Relaxed structures: I4/mcm RbN3(112) on P63/mmc SrCuAs(10-12)

2 cells of RbN3(112) on 2 of SrCuAs(10-12), with [1-10] along [1-210]; the film is strained by −2.3% and −4.1% in the plane and +5.2% along its normal. The learned potential PET-MAD placed the film on the substrate, for up to three pairs of terminations. DFT then relaxed up to 6 Å on each side of the interface, with the rest of the substrate held and the rest of the film rigid, and the same atoms of each slab alone.

The interface (32 As, 32 Cu, 84 N, 28 Rb and 32 Sr atoms), relaxed in r2SCAN+rVV10:
208
Lattice="8.484 0 0 0 11.2447 0 0 0 56" pbc="T T F"
As 0 8.104 7.202
As 4.242 8.104 7.202
Cu 2.117 2.64 7.385
Cu 6.359 2.64 7.385
Sr 2.119 5.862 7.424
Sr 6.361 5.862 7.424
Sr 4.236 11.199 7.607
Sr 8.478 11.199 7.607
As 4.236 3.276 7.925
As 8.478 3.276 7.925
Cu 2.12 8.893 8.011
Cu 6.362 8.893 8.011
Cu -0.001 4.893 9.806
Cu 4.242 4.893 9.806
As 2.121 10.558 9.858
As 6.363 10.558 9.858
Sr 4.24 8.094 10.335
Sr 8.482 8.094 10.335
Sr 2.118 2.48 10.396
Sr 6.36 2.48 10.396
Cu 4.241 0.075 10.787
Cu 8.483 0.075 10.787
As 2.119 5.656 10.753
As 6.361 5.656 10.753
As 0 1.654 12.633
As 4.242 1.654 12.633
Cu 2.121 7.276 12.633
Cu 6.363 7.276 12.633
Sr 0 4.865 13.096
Sr 4.242 4.865 13.096
Sr 2.121 10.488 13.096
Sr 6.363 10.488 13.096
Cu 2.121 2.454 13.56
Cu 6.363 2.454 13.56
As 0 8.076 13.56
As 4.242 8.076 13.56
As 2.121 4.054 15.414
As 6.363 4.054 15.414
Cu 0 9.677 15.414
Cu 4.242 9.677 15.414
Sr 0 1.643 15.877
Sr 4.242 1.643 15.877
Sr 2.121 7.266 15.877
Sr 6.363 7.266 15.877
Cu 0 4.854 16.341
Cu 4.242 4.854 16.341
As 2.121 10.477 16.341
As 6.363 10.477 16.341
Cu 2.121 0.832 18.195
Cu 6.363 0.832 18.195
As 0 6.455 18.195
As 4.242 6.455 18.195
Sr 2.121 4.043 18.658
Sr 6.363 4.043 18.658
Sr 0 9.666 18.658
Sr 4.242 9.666 18.658
As 0 1.632 19.122
As 4.242 1.632 19.122
Cu 2.121 7.255 19.122
Cu 6.363 7.255 19.122
Cu 0 3.233 20.976
Cu 4.242 3.233 20.976
As 2.121 8.855 20.976
As 6.363 8.855 20.976
Sr 2.121 0.822 21.439
Sr 6.363 0.822 21.439
Sr 0 6.444 21.439
Sr 4.242 6.444 21.439
As 2.121 4.033 21.903
As 6.363 4.033 21.903
Cu 0 9.655 21.903
Cu 4.242 9.655 21.903
Cu 2.126 5.609 23.749
Cu 6.367 5.61 23.749
As 0.005 0.027 23.784
As 4.244 0.025 23.78
Sr 4.237 3.205 24.171
Sr 8.482 3.203 24.166
Sr 2.132 8.831 24.241
Sr 6.377 8.826 24.238
Cu 2.126 0.787 24.738
Cu 6.366 0.79 24.718
As 0.013 6.376 24.669
As 4.244 6.381 24.668
Cu 0.051 8.016 26.535
Cu 4.28 8.014 26.536
As 2.098 2.407 26.628
As 6.334 2.429 26.567
Sr 2.103 5.695 26.93
Sr 6.347 5.689 26.915
Sr 4.289 11.127 27.109
Sr 8.475 11.139 27.128
Cu 4.21 3.106 27.279
Cu 8.444 3.129 27.251
As 2.179 8.82 27.403
As 6.432 8.796 27.388
N 8.458 4.947 28.583
N 4.406 4.952 28.711
N 3.627 5.235 29.569
N 7.888 0.509 29.659
N 8.096 4.93 29.715
N 4.25 0.097 29.797
Rb 4.668 8.305 30.139
Rb 1.503 2.48 30.174
Rb 5.799 2.485 30.168
Rb 0.597 8.041 30.285
N 3.216 11.127 30.336
N 2.83 5.509 30.386
N 7.592 10.969 30.484
N 7.739 4.864 30.834
N 2.196 10.909 30.859
N 7.298 10.183 31.303
N 3.408 2.815 32.304
N 3.05 8.444 32.581
N 0.235 2.114 33.118
Rb 5.35 4.829 33.11
N 6.17 7.636 33.061
N 6.367 2.006 33.195
N 3.332 2.061 33.206
N 7.542 2.058 33.158
Rb 1.233 4.886 33.185
N 7.338 7.629 33.194
Rb 5.145 10.457 33.196
N 0.025 7.621 33.322
N 3.18 7.588 33.372
Rb 1.035 10.456 33.366
N 3.256 1.312 34.106
N 3.3 6.725 34.166
N 7.279 5.05 35.224
N 7.279 10.672 35.224
Rb 1.058 1.656 36.111
N 4.357 4.004 36.136
Rb 1.058 7.278 36.111
N 4.357 9.627 36.136
Rb 5.408 1.456 36.234
N 3.238 4.364 36.167
N 7.476 4.372 36.169
N 2.119 4.724 36.198
Rb 5.408 7.078 36.234
N 3.238 9.986 36.167
N 7.476 9.994 36.169
N 2.119 10.347 36.198
N 7.672 3.696 37.114
N 7.672 9.318 37.114
N 3.038 1.726 38.198
N 3.038 7.349 38.198
N 0.115 0.681 39.11
N 3.234 1.049 39.143
N 7.48 1.04 39.142
Rb 5.3 3.955 39.086
N 0.115 6.303 39.11
N 3.234 6.671 39.143
N 7.48 6.663 39.142
Rb 5.3 9.577 39.086
N 6.361 1.401 39.172
Rb 1.166 3.755 39.208
N 6.361 7.023 39.172
Rb 1.166 9.377 39.208
N 3.43 0.372 40.088
N 3.43 5.995 40.088
N 7.279 4.025 41.172
N 7.279 9.647 41.172
Rb 1.058 0.631 42.06
N 4.357 2.98 42.085
N 3.238 3.339 42.116
N 7.476 3.348 42.117
N 2.119 3.7 42.147
Rb 1.058 6.254 42.06
N 4.357 8.602 42.085
N 3.238 8.962 42.116
N 7.476 8.97 42.117
N 2.119 9.322 42.147
Rb 5.408 0.431 42.183
Rb 5.408 6.053 42.183
N 7.672 2.671 43.062
N 7.672 8.294 43.062
N 3.249 0.866 44.265
N 3.249 6.488 44.265
N 3.262 0.092 45.147
N 6.358 0.069 45.115
N 7.533 0.104 45.144
Rb 1.218 2.949 45.11
Rb 5.397 2.881 45.055
N 3.262 5.715 45.147
N 6.358 5.691 45.115
N 7.533 5.726 45.144
Rb 5.397 8.503 45.055
Rb 1.218 8.572 45.11
N 0.222 0.14 45.165
N 0.222 5.762 45.165
N 3.279 4.937 46.029
N 3.279 10.559 46.029
N 7.531 3.304 47.218
N 7.531 8.926 47.218
N 4.457 2.321 47.843
N 4.457 7.944 47.843
N 3.285 2.353 47.921
N 7.517 2.358 47.924
N 3.285 7.976 47.921
N 7.517 7.981 47.924
N 2.113 2.388 48.002
Rb 5.428 5.158 48.048
N 2.113 8.01 48.002
Rb 5.428 10.78 48.048
Rb 1.125 5.204 48.083
Rb 1.125 10.826 48.083
N 7.5 1.427 48.628
N 7.5 7.05 48.628

The strained slab of I4/mcm RbN3(112) alone (84 N and 28 Rb atoms), relaxed in r2SCAN+rVV10:
112
Lattice="8.484 0 0 0 11.2447 0 0 0 32" pbc="T T F"
N 7.531 0.705 6.519
N 7.529 6.321 6.504
Rb 1.12 2.583 7.14
Rb 5.431 2.552 7.112
Rb 1.116 8.203 7.14
Rb 5.431 8.172 7.111
N 3.275 5.4 7.242
N 4.451 5.377 7.197
N 7.52 5.407 7.233
N 3.275 11.021 7.239
N 4.452 11 7.194
N 7.52 11.03 7.241
N 2.098 5.42 7.285
N 2.098 11.04 7.282
N 7.512 4.479 7.967
N 7.51 10.097 7.968
N 3.272 2.819 9.154
N 3.272 8.441 9.152
N 3.299 2.043 10.039
N 6.345 2 10.02
N 7.519 2.036 10.045
Rb 5.331 4.816 10.049
N 6.344 7.622 10.02
N 3.298 7.665 10.037
N 7.518 7.659 10.046
Rb 5.331 10.439 10.048
N 0.213 2.069 10.072
Rb 1.174 4.884 10.095
N 0.212 7.693 10.074
Rb 1.176 10.507 10.094
N 3.321 1.273 10.926
N 3.32 6.895 10.924
N 7.375 5.093 12.09
N 7.375 10.715 12.09
Rb 1.154 1.699 12.978
N 4.452 4.048 13.003
N 3.334 4.407 13.034
N 7.572 4.415 13.035
Rb 1.154 7.322 12.978
N 4.452 9.67 13.003
N 3.334 10.029 13.034
N 7.572 10.038 13.035
Rb 5.503 1.499 13.101
N 2.215 4.768 13.065
Rb 5.503 7.121 13.101
N 2.215 10.39 13.065
N 7.768 3.739 13.98
N 7.768 9.361 13.98
N 3.133 1.769 15.065
N 3.133 7.392 15.065
N 0.211 0.724 15.977
N 3.33 1.092 16.009
N 7.576 1.084 16.008
N 6.457 1.444 16.039
Rb 5.396 3.998 15.952
N 0.211 6.346 15.977
N 3.33 6.714 16.009
N 7.576 6.706 16.008
N 6.457 7.066 16.039
Rb 5.396 9.62 15.952
Rb 1.262 3.798 16.075
Rb 1.262 9.42 16.075
N 3.526 0.416 16.954
N 3.526 6.038 16.954
N 7.375 4.068 18.039
N 7.375 9.691 18.039
Rb 1.154 0.675 18.926
Rb 1.154 6.297 18.926
Rb 5.503 0.474 19.049
N 4.452 3.023 18.951
N 3.334 3.383 18.982
N 7.572 3.391 18.983
N 2.215 3.743 19.013
Rb 5.503 6.097 19.049
N 4.452 8.645 18.951
N 3.334 9.005 18.982
N 7.572 9.013 18.983
N 2.215 9.365 19.013
N 7.768 2.715 19.929
N 7.768 8.337 19.929
N 3.345 0.909 21.131
N 3.345 6.531 21.131
Rb 5.493 2.924 21.921
Rb 5.493 8.546 21.921
N 3.358 0.136 22.014
N 6.453 0.112 21.981
N 7.629 0.147 22.01
N 0.318 0.183 22.031
Rb 1.314 2.993 21.976
N 6.453 5.734 21.981
N 0.318 5.805 22.031
N 3.358 5.758 22.014
N 7.629 5.769 22.01
Rb 1.314 8.615 21.976
N 3.375 4.98 22.896
N 3.375 10.602 22.896
N 7.627 3.347 24.084
N 7.627 8.969 24.084
N 4.553 2.364 24.71
N 4.553 7.987 24.71
N 3.381 2.397 24.788
N 7.613 2.401 24.791
N 3.381 8.019 24.788
N 7.613 8.024 24.791
N 2.208 2.431 24.868
Rb 1.221 5.247 24.95
Rb 5.524 5.201 24.914
N 2.208 8.053 24.868
Rb 5.524 10.824 24.914
Rb 1.221 10.869 24.95
N 7.596 1.47 25.494
N 7.596 7.093 25.494
